Relaxed crystal structures

PaCo3 (Pm-3m), relaxed in OFR2:
{"group": "Pm-3m", "cell": {"a": 3.762}, "sites": [["Pa", "1a", 0, 0, 0], ["Co", "3c", 0, 0.5, 0.5]]}
